Relaxed surfaces of Hf2SiMo2O12 (Pbcn)

Miller indices refer to the conventional cell with roughly a = 13.1 Å, b = 9.4 Å, c = 9.4 Å. A slab's termination, or an adsorbate's site, needn't be the most stable one. Unless it was free, the lattice is the bulk crystal's, which may come from another functional.

A (100) slab with OH added as an adsorbate (1 H, 8 Hf, 8 Mo, 49 O and 4 Si atoms, net moment 1 μB), relaxed in r2SCAN with the first 34 atoms held:
70
Lattice="9.4025 0 0 0 9.4051 0 0 0 28.1715" pbc="T T F"
O 7.818 4.325 6.186
O 1.585 9.027 6.186
O 8.181 1.768 7.361
O 0.929 3.768 7.405
O 1.222 6.471 7.361
O 8.474 8.471 7.405
Mo 8.553 3.517 7.465
Mo 0.85 8.22 7.465
Hf 6.967 0.259 8.232
Hf 2.435 4.961 8.232
O 5.536 1.59 8.281
O 3.866 6.292 8.281
O 3.608 3.431 8.425
O 5.795 8.133 8.425
O 7.932 4.151 9.042
O 1.47 8.853 9.042
Si 4.527 2.394 9.257
Si 4.876 7.097 9.257
O 3.543 1.368 10.045
O 5.86 6.071 10.045
O 7.689 0.437 10.089
O 1.714 5.14 10.089
O 5.442 3.193 10.346
O 3.961 7.896 10.346
Hf 6.801 4.532 10.714
Hf 2.602 9.235 10.714
O 0.8 0.992 11.373
O 8.603 5.695 11.373
Mo 8.469 1.153 11.546
Mo 0.934 5.855 11.546
O 8.034 2.841 11.65
O 1.368 7.543 11.65
O 7.919 0.261 12.963
O 1.483 4.964 12.963
O 3.217 0.249 12.7
O 6.236 4.945 12.733
Mo 5.648 5.811 14.149
O 6.045 7.507 14.061
Mo 3.702 1.043 14.2
O 3.222 2.736 14.188
O 3.916 5.612 14.263
O 5.451 0.909 14.399
Hf 2.096 4.531 14.945
Hf 7.284 9.228 14.953
O 8.631 7.853 15.237
O 0.588 3.326 15.328
O 2.876 0.204 15.523
O 1.245 6.155 15.536
O 6.378 5.09 15.638
O 8.276 1.322 15.681
Si 0.174 7.086 16.313
Si 9.192 2.432 16.421
O 3.164 4.232 16.673
O 6.248 8.783 16.676
O 1.053 1.741 17.23
O 0.977 8.153 17.221
O 8.624 6.176 17.252
O 8.261 3.328 17.384
Hf 2.284 0.122 17.549
Hf 7.148 4.939 17.478
O 3.91 1.591 17.635
Mo 3.88 3.313 18.053
Mo 5.597 8.202 18.249
O 3.792 8.288 18.232
O 5.559 3.867 18.334
O 6.126 6.503 18.461
O 1.537 0.896 19.332
O 2.923 3.475 19.449
O 6.198 9.136 19.512
H 1.803 1.795 19.61

A (100) slab (8 Hf, 8 Mo, 48 O and 4 Si atoms), relaxed in HSE06+D4 with the first 34 atoms held:
68
Lattice="9.4025 0 0 0 9.4051 0 0 0 28.1715" pbc="T T F"
O 7.818 4.325 6.186
O 1.585 9.027 6.186
O 8.181 1.768 7.361
O 0.929 3.768 7.405
O 1.222 6.471 7.361
O 8.474 8.471 7.405
Mo 8.553 3.517 7.465
Mo 0.85 8.22 7.465
Hf 6.967 0.259 8.232
Hf 2.435 4.961 8.232
O 5.536 1.59 8.281
O 3.866 6.292 8.281
O 3.608 3.431 8.425
O 5.795 8.133 8.425
O 7.932 4.151 9.042
O 1.47 8.853 9.042
Si 4.527 2.394 9.257
Si 4.876 7.097 9.257
O 3.543 1.368 10.045
O 5.86 6.071 10.045
O 7.689 0.437 10.089
O 1.714 5.14 10.089
O 5.442 3.193 10.346
O 3.961 7.896 10.346
Hf 6.801 4.532 10.714
Hf 2.602 9.235 10.714
O 0.8 0.992 11.373
O 8.603 5.695 11.373
Mo 8.469 1.153 11.546
Mo 0.934 5.855 11.546
O 8.034 2.841 11.65
O 1.368 7.543 11.65
O 7.919 0.261 12.963
O 1.483 4.964 12.963
O 3.206 0.278 12.716
O 6.197 4.98 12.716
O 3.309 2.793 14.106
O 6.093 7.495 14.106
Mo 3.744 1.116 14.153
Mo 5.659 5.819 14.153
O 5.463 0.944 14.328
O 3.94 5.646 14.328
Hf 2.086 4.549 14.977
Hf 7.316 9.251 14.977
O 0.69 3.264 15.361
O 8.712 7.966 15.361
O 2.963 0.368 15.579
O 8.205 1.436 15.575
O 6.439 5.071 15.579
O 1.198 6.138 15.575
Si 9.205 2.396 16.413
Si 0.198 7.099 16.413
O 3.142 4.184 16.703
O 6.26 8.886 16.703
O 0.811 1.52 17.315
O 8.306 3.368 17.338
O 8.592 6.223 17.315
O 1.096 8.07 17.338
Hf 2.246 0.213 17.449
Hf 7.157 4.915 17.449
Mo 3.797 3.526 18.242
O 5.565 3.784 18.233
Mo 5.606 8.228 18.242
O 3.838 8.486 18.233
O 3.406 1.79 18.306
O 5.996 6.492 18.306
O 3.11 4.309 19.546
O 6.293 9.011 19.546
